Relaxed structures: amorphous Al54Ba25Si16Sr5 oxynitride with 12% N

A learned potential made each cell by melting and quenching, and DFT then relaxed it at 0 K.

A cell of the glass, with its volume free (Al23Ba11N7O51Si7Sr2), relaxed in r2SCAN+rVV10:
101
Lattice="11.4866 0 0 0 11.4866 0 0 0 11.4866" pbc="T T T"
O 3.692 0.066 0.145
O 7.159 4.541 0.233
O 0.277 7.112 0.241
N 6.489 11.302 0.167
O 9.833 4.056 0.454
N 4.546 6.015 0.496
Si 8.288 3.453 0.649
O 7.342 7.254 0.611
O 2.897 2.879 0.806
N 4.572 9.201 0.867
Al 2.761 9.81 1.159
Si 10.08 9.607 1.526
Al 4.146 7.446 1.588
O 10.11 11.216 1.647
O 2.426 8.025 1.685
Al 0.755 7.614 1.827
N 0.066 2.117 1.914
Sr 5.015 4.001 1.884
Al 10.34 3.437 2.104
Al 1.786 2.719 2.164
N 8.499 2.986 2.228
O 8.674 9.098 2.186
Al 7.729 7.585 2.267
O 11.277 8.958 2.4
O 1.673 4.474 2.502
O 2.568 10.516 2.726
Ba 6.635 10.874 2.769
Al 10.763 0.783 2.917
O 8.637 6.353 3.058
O 0.542 6.678 3.302
O 4.093 6.811 3.295
O 6.473 8.19 3.32
O 2.685 1.91 3.425
Si 8.126 2.294 3.717
O 10.811 4.315 3.688
Si 0.81 5.131 3.69
Al 2.131 0.277 3.824
O 6.63 1.738 3.878
O 6.293 5.059 3.921
O 9.343 1.202 3.984
O 0.389 0.175 4.116
Al 7.961 5.35 4.339
Al 4.959 5.98 4.56
Ba 2.47 8.485 4.624
Ba 10.108 8.121 4.656
O 8.442 3.55 4.763
Si 6.227 8.509 4.893
O 5.265 9.825 4.906
O 1.272 5.071 5.209
O 2.959 11.412 5.314
Ba 4.394 2.24 5.423
Al 9.993 4.244 5.382
O 4.063 4.834 5.509
O 7.679 8.891 5.501
O 5.549 7.256 5.674
N 9.111 5.812 5.76
Al 4.218 10.556 6.131
Sr 10.902 0.859 6.243
Al 2.556 4.824 6.39
O 10.666 3.315 6.675
O 0.47 8.385 6.833
O 9.757 10.267 6.79
O 3.51 9.25 6.991
Al 8.278 9.314 7.089
O 4.931 0.279 7.16
O 2.488 3.27 7.162
O 2.561 6.212 7.45
Al 9.469 6.301 7.475
O 11.263 5.934 7.834
Al 10.682 9.146 7.831
Al 1.123 7.099 7.874
O 7.024 10.006 8.029
N 9.189 8 8.064
O 0.723 1.039 8.219
Al 10.88 4.22 8.179
Ba 4.629 7.549 8.361
Al 1.698 2.465 8.499
Al 5.883 11.217 8.48
O 9.219 4.815 8.613
Ba 6.892 3.907 8.808
Ba 2.346 10.642 8.832
O 6.619 1.141 9.241
O 0.542 3.589 9.314
O 11.3 9.826 9.297
O 1.452 7.723 9.479
O 6.543 6.247 9.623
O 2.883 1.904 9.661
O 4.986 10.235 9.716
Ba 7.766 9.171 10.375
Al 0.427 8.721 10.63
Ba 11.273 0.776 10.819
Ba 9.523 6.296 10.795
Si 6.621 1.293 10.88
Ba 2.11 5.306 10.973
O 8.028 2.176 11.102
Al 3.662 1.786 11.18
O 5.38 2.318 11.257
Al 6.223 6.099 11.338
O 1.459 9.926 11.435
Si 4.975 10.505 11.379
O 10.164 9.13 11.464

A cell of the glass, with its volume free (Al23Ba10N7O50Si7Sr2), relaxed in r2SCAN+rVV10:
99
Lattice="11.3066 0 0 0 11.3066 0 0 0 11.3066" pbc="T T T"
O 6.193 8.538 0.013
O 2.961 9.747 0.184
O 0.543 4.688 0.405
Al 3.919 11.176 0.445
Al 10.667 3.213 0.488
O 7.882 10.945 0.484
N 2.914 1.379 0.84
N 0.259 10.939 0.772
Al 1.122 1.269 0.883
Sr 6.966 3.835 0.886
O 9.2 2.181 0.998
O 3.417 5.989 1.812
O 10.138 8.851 1.838
O 0.219 2.438 1.912
Ba 7.696 7.857 2.015
Ba 0.588 6.727 2.065
O 8.601 5.263 2.18
Si 10.909 10.259 2.195
O 4.611 11.176 2.22
Al 3.866 1.563 2.387
O 5.262 2.644 2.367
O 4.522 8.296 2.472
Ba 7.154 0.755 2.82
O 9.859 0.058 2.88
Al 10.181 1.799 2.861
Si 4.179 6.8 2.998
O 0.821 9.945 3.23
Al 4.698 9.8 3.347
O 5.669 6.14 3.382
O 8.873 2.888 3.502
Si 8.917 4.532 3.574
O 2.829 1.93 3.728
O 6.371 9.885 3.945
O 10.499 4.901 4.04
O 3.193 6.756 4.317
O 11.121 1.961 4.409
O 3.568 9.921 4.621
Al 1.841 9.954 4.624
Ba 4.091 4.008 4.675
Al 1.552 1.674 4.845
O 7.907 4.97 4.78
Al 6.781 6.304 4.781
O 7.847 7.713 4.858
Al 11.064 3.595 5.079
Al 7.17 9.249 5.357
O 1.262 8.578 5.545
O 1.577 0.119 5.606
O 1.394 3.211 5.805
Al 2.526 7.417 5.846
O 5.674 6.459 6.077
O 8.178 10.335 6.309
O 4.067 2.376 6.51
O 1.663 6.03 6.59
Ba 10.075 6.585 6.594
O 10.397 3.937 6.662
O 6.058 9.049 6.814
Ba 10.785 10.539 6.798
O 3.724 7.929 7.051
Si 5.297 7.568 7.195
Ba 3.695 11.284 7.324
Al 0.563 3.198 7.426
O 6.08 4.085 7.829
Al 7.139 10.321 7.776
O 11.295 1.641 7.881
Ba 8.372 2.689 7.919
Al 4.475 3.357 7.861
O 6.414 0.607 8.01
O 3.687 4.949 8.033
Si 2.17 5.48 8.044
O 11.203 8.543 8.202
N 1.283 4.199 8.724
O 8.013 5.326 8.681
N 5.884 6.985 8.692
Si 6.346 5.31 8.89
O 1.996 6.795 9.076
O 4.424 2.349 9.274
Si 0.508 7.55 9.302
N 7.591 9.503 9.292
N 10.702 6.317 9.41
O 1.111 10.932 9.432
Al 0.023 0.996 9.505
Al 5.787 1.29 9.58
O 9.622 0.615 9.742
Al 7.028 7.874 9.865
Al 0.134 4.775 9.993
Al 9.103 5.746 9.971
O 7.217 2.063 10.34
O 9.746 4.093 10.426
O 5.855 4.965 10.408
N 5.195 11.203 10.513
Sr 9.726 9.465 10.595
O 0.444 2.174 10.735
O 0.763 8.339 10.727
O 8.283 7.022 10.805
Al 6.618 10.18 10.765
Ba 3.919 7.494 10.938
Al 1.366 10.022 10.925
Al 8.544 1.112 11.032
Ba 3.212 3.75 11.081

A cell of the glass, with its volume free (Al23Ba11N7O51Si7Sr2), relaxed in r2SCAN+rVV10:
101
Lattice="11.4135 0 0 0 11.4135 0 0 0 11.4135" pbc="T T T"
Ba 11.193 11.335 0.075
O 8.823 0.675 0.378
Al 6.839 6.397 0.533
Ba 5.363 9.491 0.592
O 3.388 11.388 0.566
Al 3.037 1.659 0.818
Al 0.615 3.623 0.839
O 5.16 6.859 0.937
O 1.263 1.977 0.992
O 10.562 7.765 0.992
O 7.588 7.845 1.093
Al 9.039 8.705 1.095
Al 6.938 3.507 1.265
O 7.639 5.112 1.442
Ba 1.726 8.295 1.53
O 1.608 4.828 1.671
O 5.309 3.904 1.782
O 10.528 3.464 1.902
Al 8.494 0.531 2.078
O 8.042 2.387 2.169
N 8.839 10.033 2.333
O 0.438 10.332 2.307
O 3.535 1.841 2.489
Si 9.523 2.669 2.896
O 6.959 0.1 3.129
Al 4.521 3.106 3.109
Ba 9.892 5.91 3.108
N 9.881 1.045 3.358
Al 2.004 4.955 3.383
Ba 5.487 6.317 3.358
O 2.608 6.686 3.447
Al 10.488 10.09 3.385
Ba 1.419 0.915 3.568
Si 7.66 9.939 3.608
O 10.418 8.341 3.921
O 3.501 4.242 3.972
N 6.499 8.874 4.075
O 9.055 3.51 4.219
N 5.799 2.575 4.298
O 3.49 8.975 4.339
Si 6.245 0.989 4.41
O 0.692 4.592 4.447
Si 2.821 7.561 4.785
O 8.684 10.397 4.858
Al 7.411 3.233 5.036
Al 5.071 9.542 5.025
O 0.028 10.451 5.03
Al 9.268 0.648 5.095
O 6.88 5.027 5.072
O 5.231 11.329 5.067
Al 11.351 8.727 5.309
O 7.605 1.32 5.37
O 1.334 7.639 5.474
O 9.256 6.041 5.862
O 3.743 6.861 5.921
Si 7.902 5.318 6.316
Ba 10.885 3.83 6.446
O 10.044 1.149 6.542
Ba 3.83 4.233 6.597
Ba 8.333 8.438 6.552
O 8.106 3.727 6.724
O 5.037 9.148 6.74
O 10.937 8.368 6.983
Al 0.926 7.311 7.267
Al 3.991 7.907 7.435
O 7.203 6.104 7.543
Ba 6.025 0.128 7.74
Sr 0.419 10.617 7.87
O 0.792 5.686 7.989
N 2.259 8.296 8.001
Al 9.485 1.02 8.216
O 2.316 2.641 8.243
O 5.115 2.824 8.276
O 9.21 10.658 8.442
O 4.741 6.832 8.572
Al 6.44 6.974 8.903
O 7.216 8.549 8.916
O 8.061 1.631 8.98
O 10.91 1.67 8.951
Al 3.789 2.073 9.141
Sr 7.141 3.835 9.06
O 4.086 0.323 9.152
Al 1.064 2.293 9.463
Al 8.155 9.837 9.632
Si 0.551 5.524 9.663
Si 2.013 8.268 9.681
O 1.569 0.499 9.824
O 10.541 6.305 9.903
O 0.439 8.877 9.932
O 6.77 5.948 10.266
O 1.708 6.661 10.257
O 6.95 10.936 10.308
Al 3.014 10.956 10.317
N 0.705 3.986 10.37
Al 7.615 1.153 10.634
Al 10.576 7.874 10.625
N 3.054 9.131 10.622
O 3.509 2.575 10.81
O 9.29 9.13 10.766
Ba 3.821 5.144 11.056
O 6.841 2.622 11.172

A cell of the glass, with its volume free (Al23Ba11N7O51Si7Sr2), relaxed in r2SCAN+rVV10:
101
Lattice="11.5666 0 0 0 11.5666 0 0 0 11.5666" pbc="T T T"
N 8.519 2.505 0.101
O 3.672 5.589 0.068
O 4.547 1.093 0.178
Al 6.77 6.436 0.247
O 1.921 10.525 0.179
O 7.196 4.634 0.41
O 8.329 7.245 0.453
O 11.458 2.2 0.634
Al 1.508 2.775 0.602
O 3.203 8.041 0.66
Al 3.116 0.249 0.767
Ba 7.643 0.05 0.98
Si 3.918 6.679 1.261
Ba 4.576 3.459 1.527
Al 2.566 9.442 1.452
O 2.355 1.575 1.579
Al 8.187 3.553 1.567
O 1.722 4.138 1.641
N 5.573 6.803 1.576
O 3.796 10.597 1.829
Al 8.78 7.771 2.046
O 9.704 4.161 2.125
O 10.324 8.661 2.152
O 7.059 2.724 2.598
N 3.086 6.254 2.728
N 0.251 6.02 2.841
O 1.624 8.747 2.837
O 7.469 8.723 2.754
Si 1.765 5.182 2.866
Al 6 7.734 3.133
Si 10.306 5.245 3.151
Al 0.01 7.866 3.159
Ba 11.558 2.329 3.258
O 9.202 6.519 3.293
Al 2.979 7.814 3.718
O 4.525 8.63 3.696
O 4.645 2.611 4.047
Ba 4.33 11.502 3.97
O 2.063 4.146 4.179
Al 6.474 2.629 4.281
O 11.021 0.202 4.438
Ba 9.185 10.015 4.432
O 6.299 6.815 4.615
N 10.298 4.678 4.746
O 6.818 0.976 4.837
O 2.104 1.267 4.861
Al 3.076 2.819 4.883
N 10.961 7.953 4.963
Al 9.88 6.492 5.164
O 2.378 7.734 5.337
Al 0.825 0.197 5.429
N 7.145 3.887 5.405
Al 8.937 4.055 5.822
Al 6.884 5.665 5.757
Al 0.826 8.206 6.027
O 7.301 9.931 5.965
O 1.13 10.026 6.209
Al 6.647 11.495 6.218
O 8.6 6.05 6.29
Ba 5.252 8.498 6.364
O 4.863 11.331 6.415
O 3.417 3.19 6.538
Ba 2.859 5.638 6.737
O 9.417 3.027 7.128
O 0.502 0.606 7.163
O 6.01 5.813 7.291
O 0.779 7.252 7.527
Sr 5.7 3.183 7.596
Si 1.072 10.731 7.731
O 7.202 0.386 7.851
Al 4.283 11.326 8.04
O 2.604 10.847 8.251
Sr 9.708 0.334 8.431
Ba 1.897 2.399 8.41
O 10.824 5.187 8.387
O 4.076 7.368 8.356
Al 9.865 3.732 8.641
O 5.394 10.13 8.731
O 4.406 1.296 8.839
Al 5.209 6.145 8.849
Si 0.288 6.353 8.847
O 0.07 10.123 8.775
O 4.202 4.684 9.035
Ba 8.616 7.155 9.03
Si 6.889 10.76 9.014
O 8.145 9.789 9.154
O 1.681 5.645 9.353
O 10.612 2.405 9.508
O 8.395 4.291 9.494
Ba 2.542 8.514 9.771
O 11.229 7.356 9.918
O 6.33 6.531 10.12
O 6.211 2.922 10.167
O 6.643 0.134 10.334
Al 5.382 1.377 10.281
Al 2.958 4.824 10.263
O 2.39 3.234 10.736
Si 7.61 3.555 10.708
O 9.752 0.136 11.003
Al 10.157 1.843 11.135
Ba 10.935 9.553 11.261

A cell of the glass, with its volume free (Al23Ba10N7O50Si7Sr2), relaxed in r2SCAN+rVV10:
99
Lattice="11.4458 0 0 0 11.4458 0 0 0 11.4458" pbc="T T T"
O 4.509 9.088 0.077
O 3.676 4.227 0.326
Al 10.733 6.155 0.281
O 8.056 8.583 0.33
Si 3.9 10.62 0.269
N 9.986 10.522 0.369
O 5.335 0.017 0.515
O 5.934 2.564 0.542
O 8.458 3.679 0.675
Si 9.474 9.06 0.99
O 10.403 1.9 1.132
N 10.649 7.793 1.058
O 11.048 4.751 1.387
Si 5.694 1.227 1.541
Al 7.18 3.047 1.72
Al 9.909 3.426 1.723
O 3.041 10.81 1.662
Ba 7.147 6.91 1.906
N 7.158 1.317 2.381
O 4.424 1.607 2.423
Ba 3.456 4.762 2.698
O 9.137 9.216 2.681
Ba 10.926 0.017 2.801
O 1.712 1.672 2.754
O 6.722 4.315 2.776
Al 11.348 7.732 2.796
Al 3.14 0.606 2.949
O 1.159 6.415 2.952
Al 11.197 5.107 3.201
Ba 3.017 8.565 3.238
N 9.656 3.899 3.425
O 0.545 9.174 3.534
O 10.267 6.609 3.722
O 5.339 7.335 3.803
O 0.949 3.975 4.014
O 6.873 9.436 4.033
Al 7.956 4.102 4.075
Si 8.472 9.567 4.144
Al 7.478 1.005 4.169
Si 1.505 2.447 4.206
O 8.763 11.167 4.44
O 3.292 11.232 4.5
O 3.119 2.634 4.601
O 7.665 5.787 4.671
Al 5.876 6.068 4.964
O 0.539 1.519 5.078
N 7.78 2.621 5.147
Al 9.198 6.664 5.14
Al 5.871 8.528 5.116
N 4.509 4.979 5.155
O 9.008 8.461 5.229
O 6.05 0.665 5.274
Si 3.82 3.628 5.738
Sr 10.214 3.043 5.811
O 2.785 8.092 5.818
Al 4.539 11.354 5.777
Ba 1.307 6.183 6.038
Ba 0.845 10.305 5.96
O 4.924 9.661 6.05
Al 6.54 2.061 6.298
O 9.982 5.603 6.274
O 6.137 7.236 6.272
O 4.962 2.858 6.658
O 2.513 3.846 6.662
Al 3.689 8.858 7.093
O 4.224 0.519 7.452
O 2.543 9.966 7.786
O 9.681 1.854 7.927
O 0.996 0.481 7.992
O 6.737 1.665 8.023
Al 4.787 2.074 8.313
Al 2.197 3.617 8.341
Ba 5.167 5.823 8.251
O 0.48 7.149 8.276
Al 2.719 0.196 8.524
O 0.475 3.336 8.536
Al 11.308 1.659 8.604
Sr 10.3 5.34 8.612
O 4.481 8.288 8.588
O 3.015 2.121 8.914
Al 8.241 2.077 8.922
O 2.622 5.241 8.896
O 5.227 3.412 9.35
O 8.283 3.818 9.417
Al 1.557 6.518 9.522
Al 3.572 8.929 9.949
Ba 0.417 9.711 9.969
N 3.142 10.816 10.217
O 11.264 1.131 10.25
O 2.25 7.89 10.33
Ba 7.073 10.298 10.334
O 8.388 1.084 10.351
O 0.44 5.636 10.55
Si 8.062 4.618 10.805
O 9.142 5.82 10.889
Al 5.147 3.834 11.008
O 6.519 5.083 11.069
Al 9.882 0.796 11.266
Ba 1.376 3.055 11.389

A cell of the glass, with its volume free (Al23Ba11N7O50Si6Sr3), relaxed in r2SCAN+rVV10:
100
Lattice="11.4886 0 0 0 11.4886 0 0 0 11.4886" pbc="T T T"
Al 3.725 1.196 0.088
Si 5.533 8.533 0.246
Al 5.582 3.07 0.264
O 7.064 4.043 0.312
O 10.919 8.166 0.271
O 0.125 2.877 0.644
Al 6.517 0.024 0.77
Si 0.474 7 0.765
O 2.248 0.82 0.933
O 3.513 5.854 0.958
N 5.266 1.319 1.098
O 11.121 5.637 1.178
Al 3.366 4.193 1.294
Ba 9.284 1.403 1.441
Ba 7.82 6.093 1.564
Al 1.288 1.997 1.749
O 5.736 8.071 1.802
O 4.985 3.804 1.945
Ba 0.843 10.096 1.902
Al 0.09 4.149 2.025
O 1.366 7.53 1.968
O 7.622 11.043 1.989
N 1.958 3.635 2.4
Al 5.303 2.242 2.728
O 0.325 1.06 2.865
Sr 3.499 7.435 3.001
O 6.932 2.152 3.334
N 10.475 3.503 3.303
O 4.021 2.155 3.915
Al 2.925 3.554 3.996
O 8.538 5.64 3.992
O 11.027 9.475 4.046
Ba 7.166 9.735 3.998
Al 10.888 1.886 4.103
O 9.271 1.09 4.229
O 2.197 9.324 4.238
O 3.592 5.236 4.379
Si 7.824 1.744 4.613
Al 9.441 4.275 4.574
Si 0.824 9.774 4.97
Sr 3.539 11.484 5.022
Ba 10.177 7.297 5.246
O 4.925 9.648 5.32
O 1.114 11.351 5.339
O 8.2 3.147 5.4
O 7.01 0.668 5.535
O 2.144 3.491 5.611
Ba 6.444 5.514 5.573
O 7.616 7.709 5.716
O 11.445 2.177 5.774
O 10.411 4.655 6.031
Al 2.94 5.076 6.018
Al 0.523 3.967 6.488
O 0.456 9.122 6.455
Al 0.802 0.911 6.694
O 1.431 5.635 6.707
O 9.165 9.693 6.836
Al 4.844 9.133 6.991
Al 6.509 0.131 7.133
O 4.293 4.833 7.091
Al 7.792 8.687 7.11
O 4.775 7.423 7.262
O 4.851 0.69 7.398
Sr 9.504 2.258 7.365
O 6.485 9.857 7.464
Al 10.725 9.943 7.496
O 2.331 0.881 7.601
O 11.071 0.177 7.735
O 0.429 3.227 8.149
Ba 1.785 7.731 8.198
N 3.577 9.841 8.18
Si 3.619 0.039 8.292
O 7.619 0.817 8.275
Al 4.791 6.048 8.322
O 8.046 7.829 8.608
Ba 3.432 3.173 8.738
N 6.412 5.588 8.986
O 10.851 9.004 8.962
O 8.546 3.135 9.48
O 3.483 5.923 9.471
Si 7.394 6.786 9.639
Al 7.351 1.804 9.668
O 5.951 2.848 9.929
N 3.583 0.306 9.987
Al 7.313 4.332 10.049
Ba 10.859 4.726 10.038
Ba 8.326 10.046 10.041
Ba 0.733 0.975 10.054
Al 3.322 9.848 10.121
O 8.518 5.82 10.373
O 1.585 9.754 10.452
Al 11.375 9.399 10.561
O 1.335 6.635 10.881
O 6.762 7.697 10.889
O 7.58 0.81 11.049
Al 3.154 6.722 11.004
N 3.975 8.383 11.064
O 10.607 10.872 11.166
O 3.653 3.068 11.375
O 5.961 10.083 11.423
